Relaxed surfaces of Sr3RhPt2Sn3 (P-62m)

Miller indices refer to the conventional cell with roughly a = 7.6 Å, c = 4.2 Å. A slab's termination, or an adsorbate's site, needn't be the most stable one. Unless it was free, the lattice is the bulk crystal's, which may come from another functional.

A (11-21) slab (6 Pt, 3 Rh, 9 Sn and 9 Sr atoms), relaxed in RPBE with the first 9 atoms held:
27
Lattice="8.8802 0 0 -1.0958 8.8123 0 0 0 22.7255" pbc="T T F"
Pt 6.67 0.848 10.608
Pt 0.019 6.723 10.608
Sr 7.21 4.004 10.859
Sr 3.083 7.649 10.859
Sn 4.144 2.273 11.308
Sn 1.745 4.393 11.308
Sr 0.854 0.967 11.56
Rh 4.459 5.048 12.062
Sn 6.374 7.215 12.117
Sr 4.906 1.503 7.901
Sr 0.887 5.054 7.901
Pt 6.679 4.014 7.977
Pt 3.159 7.123 7.977
Sn 8.421 1.873 8.393
Sn 0.82 8.587 8.393
Sr 6.391 7.235 8.568
Sn 4.154 4.702 9.123
Rh 2.175 2.462 9.3
Pt 3.323 0.475 13.608
Pt 0.061 3.356 13.608
Sr 6.388 1.41 13.848
Sr 0.611 6.514 13.848
Sn 6.425 4.926 14.313
Sn 4.096 6.984 14.313
Sr 3.075 3.482 14.463
Rh 6.834 7.737 14.629
Sn 0.829 0.938 14.91

A (11-21) slab (6 Pt, 3 Rh, 9 Sn and 9 Sr atoms), relaxed in RPBE with the first 15 atoms held:
27
Lattice="8.8802 0 0 -1.0958 8.8123 0 0 0 22.7255" pbc="T T F"
Sr 4.906 1.503 6.651
Pt 6.679 4.014 6.727
Sr 0.887 5.054 6.651
Pt 3.159 7.123 6.727
Sn 8.421 1.873 7.143
Sn 0.82 8.587 7.143
Sr 6.391 7.235 7.318
Sn 4.154 4.702 7.873
Rh 2.175 2.462 8.05
Pt 6.67 0.848 9.358
Pt 0.019 6.723 9.358
Sr 7.21 4.004 9.609
Sr 3.083 7.649 9.609
Sn 4.144 2.273 10.058
Sn 1.745 4.393 10.058
Sr 0.828 0.937 10.323
Sn 6.341 7.178 10.666
Rh 4.436 5.022 10.762
Pt 3.331 0.476 12.349
Pt 0.061 3.365 12.349
Sr 6.383 1.411 12.587
Sr 0.612 6.509 12.587
Sn 6.422 4.949 13.006
Sn 4.119 6.983 13.006
Sr 3.076 3.482 13.209
Rh 6.84 7.743 13.198
Sn 0.829 0.938 13.631

A (11-21) slab with H added as an adsorbate (1 H, 6 Pt, 3 Rh, 9 Sn and 9 Sr atoms), relaxed in RPBE with the first 12 atoms held:
28
Lattice="8.8802 0 0 -1.0958 8.8123 0 0 0 22.7255" pbc="T T F"
Sn 0.829 0.938 6.565
Rh 6.834 7.737 6.847
Sr 3.075 3.482 7.012
Sn 6.425 4.926 7.162
Sn 4.096 6.984 7.162
Sr 6.388 1.41 7.628
Sr 0.611 6.514 7.628
Pt 3.323 0.475 7.868
Pt 0.061 3.356 7.868
Rh 4.459 5.048 9.413
Sn 6.374 7.215 9.358
Sr 0.854 0.967 9.915
Sn 4.181 2.308 10.159
Sn 1.775 4.433 10.159
Sr 7.256 4.043 10.494
Sr 3.117 7.699 10.494
Pt 6.655 0.971 10.935
Pt 0.142 6.724 10.935
Rh 2.298 2.602 12.293
Sn 4.223 4.781 12.308
Sr 6.439 7.289 12.878
Sn 8.423 1.921 13.03
Sn 0.867 8.596 13.03
Pt 6.711 4.052 13.404
Pt 3.193 7.159 13.404
Sr 4.912 1.559 13.626
Sr 0.941 5.067 13.626
H 2.404 2.721 13.937

A (11-21) slab with H added as an adsorbate (1 H, 6 Pt, 3 Rh, 9 Sn and 9 Sr atoms), relaxed in RPBE with the first 12 atoms held:
28
Lattice="8.8802 0 0 -1.0958 8.8123 0 0 0 22.7255" pbc="T T F"
Sn 0.829 0.938 6.565
Rh 6.834 7.737 6.847
Sr 3.075 3.482 7.012
Sn 6.425 4.926 7.162
Sn 4.096 6.984 7.162
Sr 6.388 1.41 7.628
Sr 0.611 6.514 7.628
Pt 3.323 0.475 7.868
Pt 0.061 3.356 7.868
Rh 4.459 5.048 9.413
Sn 6.374 7.215 9.358
Sr 0.854 0.967 9.915
Sn 4.198 2.309 10.135
Sn 1.786 4.468 10.159
Sr 3.138 7.713 10.494
Sr 7.258 4.062 10.56
Pt 6.677 0.969 10.95
Pt 0.13 6.74 10.957
Rh 2.195 2.52 12.135
Sn 4.237 4.729 12.334
Sr 6.42 7.276 12.938
Sn 8.475 1.883 13.023
Sn 0.903 8.651 13.039
Pt 3.207 7.176 13.39
Sr 4.942 1.588 13.568
Pt 6.678 4.209 13.619
Sr 0.985 5.1 13.599
H 7.764 4.358 14.845

A (11-21) slab with H added as an adsorbate (1 H, 6 Pt, 3 Rh, 9 Sn and 9 Sr atoms), relaxed in RPBE with the first 12 atoms held:
28
Lattice="8.8802 0 0 -1.0958 8.8123 0 0 0 22.7255" pbc="T T F"
Sn 0.829 0.938 6.565
Rh 6.834 7.737 6.847
Sr 3.075 3.482 7.012
Sn 6.425 4.926 7.162
Sn 4.096 6.984 7.162
Sr 6.388 1.41 7.628
Sr 0.611 6.514 7.628
Pt 3.323 0.475 7.868
Pt 0.061 3.356 7.868
Rh 4.459 5.048 9.413
Sn 6.374 7.215 9.358
Sr 0.854 0.967 9.915
Sn 4.193 2.333 10.154
Sn 1.752 4.479 10.16
Sr 3.158 7.75 10.396
Sr 7.279 4.081 10.518
Pt 6.613 0.956 10.907
Pt 0.439 6.717 11.334
Rh 2.138 2.537 12.158
Sn 4.072 4.723 12.309
Sr 6.35 7.199 12.856
Sn 8.308 1.866 13.022
Sn 0.668 8.769 13.189
Pt 2.832 7.118 13.263
Pt 6.586 4.022 13.406
Sr 4.826 1.503 13.549
Sr 0.832 4.861 13.787
H 3.99 7.564 14.323

A (11-21) slab with CH3 added as an adsorbate (1 C, 3 H, 6 Pt, 3 Rh, 9 Sn and 9 Sr atoms), relaxed in RPBE with the first 12 atoms held:
31
Lattice="8.8802 0 0 -1.0958 8.8123 0 0 0 22.7255" pbc="T T F"
Sn 0.829 0.938 6.565
Rh 6.834 7.737 6.847
Sr 3.075 3.482 7.012
Sn 6.425 4.926 7.162
Sn 4.096 6.984 7.162
Sr 6.388 1.41 7.628
Sr 0.611 6.514 7.628
Pt 3.323 0.475 7.868
Pt 0.061 3.356 7.868
Rh 4.459 5.048 9.413
Sn 6.374 7.215 9.358
Sr 0.854 0.967 9.915
Sn 1.78 4.452 10.137
Sn 4.214 2.322 10.162
Sr 7.267 4.061 10.492
Sr 3.138 7.695 10.606
Pt 0.133 6.744 10.931
Pt 6.674 0.955 10.951
Rh 2.239 2.485 12.138
Sn 4.174 4.794 12.346
Sr 6.443 7.258 12.91
Sn 0.791 8.654 13.007
Sn 8.476 1.965 13.053
Pt 6.721 4.057 13.384
Sr 0.985 5.125 13.545
Sr 4.938 1.584 13.598
Pt 3.432 7.125 13.748
C 3.527 8.282 15.545
H 3.845 0.239 15.724
H 4.517 8.735 15.764
H 3.375 7.536 16.344

A (11-21) slab (6 Pt, 3 Rh, 9 Sn and 9 Sr atoms), relaxed in RPBE with the first 12 atoms held:
27
Lattice="8.8802 0 0 -1.0958 8.8123 0 0 0 22.7255" pbc="T T F"
Sn 0.829 0.938 6.565
Rh 6.834 7.737 6.847
Sr 3.075 3.482 7.012
Sn 6.425 4.926 7.162
Sn 4.096 6.984 7.162
Sr 6.388 1.41 7.628
Sr 0.611 6.514 7.628
Pt 3.323 0.475 7.868
Pt 0.061 3.356 7.868
Rh 4.459 5.048 9.413
Sn 6.374 7.215 9.358
Sr 0.854 0.967 9.915
Sn 4.204 2.303 10.144
Sn 1.766 4.459 10.148
Sr 7.258 4.04 10.493
Sr 3.111 7.704 10.496
Pt 6.655 0.949 10.929
Pt 0.112 6.723 10.925
Rh 2.214 2.506 12.149
Sn 4.179 4.736 12.314
Sr 6.41 7.259 12.891
Sn 8.448 1.916 13.045
Sn 0.857 8.624 13.042
Pt 6.705 4.051 13.406
Pt 3.185 7.157 13.408
Sr 4.923 1.541 13.565
Sr 0.913 5.078 13.561
